Relaxed structures: Au(111) on Si-ended La2SiO5(010) (X1 oxyorthosilicate structure)

The metal film is strained to fit the substrate, and the learned potential PET-MAD placed it. DFT then relaxed the substrate's upper half and the film's two nearest planes, with the rest of the film rigid.

The strained film alone (68 Au atoms), relaxed in r2SCAN+rVV10:
68
Lattice="4.0787 8.806 0 -9.9839 8.806 0 0 0 34.696" pbc="T T F"
Au -0.992 11.465 21.945
Au -2.021 2.169 21.956
Au -0.262 4.27 21.96
Au -3.308 4.758 21.958
Au 1.561 6.31 21.963
Au -1.551 6.862 21.957
Au -4.6 7.343 21.956
Au -7.63 7.831 21.957
Au 3.352 8.389 21.956
Au 0.283 8.889 21.954
Au -2.829 9.439 21.95
Au -5.885 9.928 21.959
Au -8.958 10.486 21.961
Au -4.104 12.012 21.954
Au -7.149 12.528 21.955
Au -2.279 14.048 21.953
Au -5.37 14.605 21.96
Au -0.398 2.527 24.345
Au 1.388 4.6 24.335
Au -1.687 5.122 24.34
Au -4.747 5.631 24.339
Au 0.105 7.188 24.334
Au -2.971 7.714 24.342
Au -6.031 8.224 24.346
Au -9.089 8.739 24.328
Au 1.899 9.258 24.341
Au -1.174 9.774 24.332
Au -4.247 10.3 24.34
Au -7.315 10.816 24.337
Au 0.613 11.847 24.34
Au -2.45 12.359 24.331
Au -5.528 12.888 24.34
Au -3.732 14.949 24.343
Au -6.805 15.479 24.342
Au -0.557 0.817 26.677
Au 1.229 2.889 26.677
Au -1.839 3.407 26.677
Au -0.053 5.479 26.677
Au -3.122 5.997 26.677
Au -6.19 6.515 26.677
Au 1.734 7.551 26.677
Au -1.335 8.069 26.677
Au -4.404 8.587 26.677
Au -7.473 9.105 26.677
Au 0.452 10.141 26.677
Au -2.617 10.659 26.677
Au -5.686 11.177 26.677
Au -0.83 12.731 26.677
Au -3.899 13.249 26.677
Au -6.968 13.767 26.677
Au -5.181 15.839 26.677
Au -2.008 1.853 29.045
Au -0.221 3.925 29.045
Au -3.29 4.443 29.045
Au 1.566 5.997 29.045
Au -1.503 6.515 29.045
Au -4.572 7.033 29.045
Au -7.641 7.551 29.045
Au 3.353 8.069 29.045
Au 0.284 8.587 29.045
Au -2.785 9.105 29.045
Au -5.854 9.623 29.045
Au -8.923 10.141 29.045
Au -0.998 11.177 29.045
Au -4.067 11.695 29.045
Au -7.136 12.213 29.045
Au -2.28 13.767 29.045
Au -5.349 14.285 29.045

The substrate's slab alone (32 La, 80 O and 16 Si atoms), relaxed in r2SCAN+rVV10:
128
Lattice="4.0787 8.806 0 -9.9839 8.806 0 0 0 34.696" pbc="T T F"
O 0.144 1.628 5.527
La 0.231 4.058 5.5
O -1.67 5.213 5.526
O -2.809 10.434 5.527
O -7.432 12.05 5.532
O -0.401 12.05 5.532
La -2.722 12.864 5.5
O -4.623 14.02 5.526
La -7.63 9.917 5.811
La -0.599 9.917 5.811
O -5.837 8.275 6.487
O 1.194 8.275 6.487
La -3.097 4.529 7.015
La -6.049 13.335 7.015
O -5.528 5.578 7.096
O 1.504 5.578 7.096
La -1.074 1.136 7.429
La -4.027 9.942 7.429
O -0.82 3.433 7.473
O -3.773 12.239 7.473
Si -5.576 7.134 7.601
Si 1.456 7.134 7.601
O -6.233 10.805 7.805
O 0.798 10.805 7.805
O -8.599 9.812 8.055
O -1.568 9.812 8.055
O -4.171 7.541 8.376
O 2.86 7.541 8.376
O -6.714 7.122 8.813
O 0.318 7.122 8.813
Si -7.418 10.615 8.922
Si -0.386 10.615 8.922
La 0.106 4.657 9.191
O -2.157 5.478 9.228
La -2.847 13.463 9.191
O -5.11 14.284 9.228
O -7.8 12.138 9.354
O -0.769 12.138 9.354
La -1.948 7.829 9.542
La -4.9 16.635 9.542
O -0.716 0.836 10.131
O -3.668 9.642 10.131
O -7.111 9.687 10.206
O -0.08 9.687 10.206
La -5.475 7.848 10.911
La 1.556 7.848 10.911
O -1.085 3.371 11.02
La -3.409 4.504 10.999
O -4.038 12.177 11.02
La -6.362 13.31 10.999
O -5.642 5.478 11.103
O 1.389 5.478 11.103
Si -0.902 1.794 11.424
Si -3.855 10.6 11.424
O -3.276 7.014 11.508
O -6.228 15.82 11.508
O -7.834 7.628 11.762
O -0.803 7.628 11.762
O -5.111 10.017 12.289
O 1.92 10.017 12.289
O 0.327 1.808 12.521
O -2.626 10.614 12.521
Si -2.058 7.032 12.609
Si -5.01 15.838 12.609
O -7.247 12.211 12.946
O -0.216 12.211 12.946
La 0.471 4.35 12.977
O -1.868 5.467 13.023
La -2.482 13.156 12.977
O -4.82 14.273 13.022
La -7.423 9.81 13.056
La -0.392 9.81 13.056
O -5.938 7.897 13.86
O 1.094 7.897 13.859
O -2.345 7.958 13.886
O -5.298 16.764 13.886
La -0.941 1.167 14.703
La -3.893 9.973 14.703
O -0.768 3.549 14.776
La -3.059 4.194 14.817
O -5.195 5.488 14.814
O 1.836 5.488 14.814
O -3.721 12.355 14.776
La -6.011 13 14.817
Si -5.561 7.05 15.172
Si 1.47 7.05 15.172
O -8.556 10.033 15.205
O -1.525 10.033 15.205
O -6.116 10.532 15.393
O 0.916 10.532 15.393
O -4.39 7.838 16.022
O 2.641 7.838 16.022
O -6.755 6.893 16.306
O 0.277 6.893 16.306
La -1.99 7.525 16.282
Si -7.477 10.505 16.305
Si -0.446 10.505 16.305
La -4.943 16.331 16.282
O -2.178 5.231 16.797
O -5.13 14.037 16.797
La 0.273 4.441 16.916
O -7.524 12.023 16.881
O -0.493 12.023 16.881
La -2.68 13.246 16.916
O -0.345 1.969 17.07
O -3.297 10.775 17.07
O -7.605 9.39 17.51
O -0.574 9.39 17.51
O -4.995 5.598 18.441
O 2.036 5.598 18.441
La -5.372 7.945 18.45
La 1.659 7.945 18.45
O -2.672 8.008 18.465
O -5.624 16.814 18.465
La -3.255 4.278 18.614
La -6.208 13.084 18.614
Si -0.644 2.101 18.667
Si -3.597 10.907 18.667
O -0.834 3.717 18.907
O -3.787 12.523 18.907
Si -8.501 8.999 18.97
Si -1.469 8.999 18.97
O -4.954 10.163 19.086
O 2.078 10.163 19.086
O -9.232 10.381 19.453
O -2.2 10.381 19.453
O -7.327 8.275 19.747
O -0.296 8.275 19.747

The strained film alone (68 Au atoms), relaxed in r2SCAN+rVV10:
68
Lattice="4.0787 8.806 0 -9.9839 8.806 0 0 0 34.696" pbc="T T F"
Au -1.481 1.793 21.852
Au 0.306 3.865 21.852
Au -2.763 4.383 21.852
Au 2.093 5.937 21.852
Au -0.976 6.455 21.852
Au -4.045 6.973 21.852
Au -7.114 7.491 21.852
Au 0.81 8.527 21.852
Au -2.259 9.045 21.852
Au -5.327 9.563 21.852
Au -8.396 10.081 21.852
Au -0.472 11.117 21.852
Au -3.541 11.635 21.852
Au -6.609 12.153 21.852
Au -1.754 13.707 21.852
Au -4.823 14.225 21.852
Au -6.105 16.815 21.852
Au 0.153 2.171 24.234
Au -2.916 2.689 24.234
Au 1.94 4.243 24.234
Au -1.129 4.761 24.234
Au -4.198 5.279 24.234
Au 0.658 6.833 24.234
Au -2.411 7.351 24.234
Au -5.48 7.869 24.234
Au -8.549 8.387 24.234
Au 2.444 8.905 24.234
Au -0.624 9.423 24.234
Au -3.693 9.941 24.234
Au -6.762 10.459 24.234
Au -1.907 12.013 24.234
Au -4.975 12.531 24.234
Au -3.189 14.603 24.234
Au -6.258 15.121 24.234
Au 0.002 0.506 26.563
Au -1.28 3.096 26.563
Au 0.507 5.168 26.563
Au -2.562 5.686 26.563
Au -5.631 6.204 26.563
Au 2.294 7.24 26.563
Au -0.775 7.758 26.563
Au -3.844 8.276 26.563
Au -6.913 8.794 26.563
Au 1.012 9.83 26.563
Au -2.057 10.348 26.563
Au -5.126 10.866 26.563
Au -8.195 11.384 26.563
Au -0.27 12.42 26.563
Au -3.339 12.938 26.563
Au -6.408 13.456 26.563
Au -4.621 15.528 26.563
Au -1.448 1.542 28.931
Au 0.339 3.614 28.931
Au -2.73 4.132 28.931
Au 2.126 5.686 28.931
Au -0.943 6.204 28.931
Au -4.012 6.722 28.931
Au -7.081 7.24 28.931
Au 0.844 8.276 28.931
Au -2.225 8.794 28.931
Au -5.294 9.312 28.931
Au -8.363 9.83 28.931
Au -0.438 10.866 28.931
Au -3.507 11.384 28.931
Au -6.576 11.902 28.931
Au -1.721 13.456 28.931
Au -4.789 13.974 28.931
Au -6.071 16.564 28.931
